Relaxed structures: W(110) on HfO2(110) (polar orthorhombic hafnia structure)

The metal film is strained to fit the substrate, and the learned potential PET-MAD placed it. DFT then relaxed the substrate's upper half and the film's two nearest planes, with the rest of the film rigid.

The substrate's slab alone (24 Hf and 48 O atoms), relaxed in r2SCAN+rVV10:
72
Lattice="0 5.0449 0 -14.4965 0 0 0 0 29.4253" pbc="T T F"
O -9.702 1.201 5.5
O -2.454 1.201 5.5
O -14.096 3.395 5.515
O -6.848 3.395 5.515
O -9.609 3.814 5.671
O -2.361 3.814 5.671
Hf -11.287 0.007 5.947
Hf -4.039 0.007 5.947
O -13.192 0.827 6.04
O -5.944 0.827 6.04
Hf -7.954 4.971 5.973
Hf -0.706 4.971 5.973
O -11.689 3.233 6.796
O -4.441 3.233 6.796
Hf -13.534 2.542 7.247
Hf -9.733 2.509 7.228
Hf -6.286 2.542 7.247
Hf -2.484 2.509 7.228
O -8.044 1.267 7.596
O -0.796 1.267 7.596
O -10.879 0.718 7.706
O -3.631 0.718 7.706
O -8.005 3.81 7.702
O -0.757 3.81 7.702
O -13.146 1.255 9.059
O -5.897 1.255 9.059
O -10.331 3.217 9.101
O -3.083 3.217 9.101
O -13.059 3.787 9.154
O -5.811 3.787 9.154
Hf -7.611 0.016 9.394
Hf -0.362 0.016 9.394
Hf -11.4 5.023 9.566
Hf -4.152 5.023 9.566
O -9.432 0.693 9.977
O -2.184 0.693 9.977
O -7.925 3.215 10.413
O -0.677 3.215 10.413
Hf -13.213 2.501 10.815
Hf -5.964 2.501 10.815
Hf -9.755 2.54 10.987
Hf -2.507 2.54 10.987
O -11.555 1.265 11.227
O -4.307 1.265 11.227
O -14.283 0.695 11.28
O -7.035 0.695 11.28
O -11.469 3.778 11.321
O -4.221 3.778 11.321
O -9.361 1.289 12.678
O -2.113 1.289 12.678
O -13.732 3.242 12.676
O -6.484 3.242 12.676
O -9.322 3.791 12.784
O -2.074 3.791 12.784
Hf -11.079 0.022 13.134
Hf -3.831 0.022 13.134
Hf -7.632 5.033 13.153
Hf -0.384 5.033 13.153
O -12.924 0.713 13.584
O -5.676 0.713 13.584
O -11.421 3.352 14.342
O -4.173 3.352 14.342
Hf -13.326 2.53 14.434
Hf -9.412 2.451 14.407
Hf -6.078 2.53 14.434
Hf -2.164 2.451 14.407
O -7.756 1.293 14.709
O -0.508 1.293 14.709
O -10.518 0.875 14.865
O -3.27 0.875 14.865
O -7.664 3.726 14.882
O -0.415 3.726 14.882

The strained film alone (44 W atoms), relaxed in r2SCAN+rVV10:
44
Lattice="0 5.0449 0 -14.4965 0 0 0 0 29.4253" pbc="T T F"
W -6.79 0.133 17.135
W -4.154 0.591 17.135
W -1.518 1.05 17.135
W -13.379 1.509 17.135
W -10.743 1.967 17.135
W -8.107 2.426 17.135
W -5.472 2.885 17.135
W -2.836 3.343 17.135
W -0.2 3.802 17.135
W -12.061 4.261 17.135
W -9.425 4.719 17.135
W -14.035 0.137 19.356
W -11.399 0.595 19.356
W -8.763 1.054 19.356
W -6.128 1.513 19.356
W -3.492 1.971 19.356
W -0.856 2.43 19.356
W -12.717 2.889 19.356
W -10.081 3.347 19.356
W -7.446 3.806 19.356
W -4.81 4.264 19.356
W -2.174 4.723 19.356
W -6.786 0.136 21.637
W -4.151 0.595 21.637
W -1.515 1.053 21.637
W -13.376 1.512 21.637
W -10.74 1.971 21.637
W -8.104 2.429 21.637
W -5.469 2.888 21.637
W -2.833 3.346 21.637
W -0.197 3.805 21.637
W -12.058 4.264 21.637
W -9.422 4.722 21.637
W -14.035 0.136 23.873
W -11.399 0.595 23.873
W -8.763 1.053 23.873
W -6.128 1.512 23.873
W -3.492 1.971 23.873
W -0.856 2.429 23.873
W -12.717 2.888 23.873
W -10.081 3.346 23.873
W -7.445 3.805 23.873
W -4.81 4.264 23.873
W -2.174 4.722 23.873
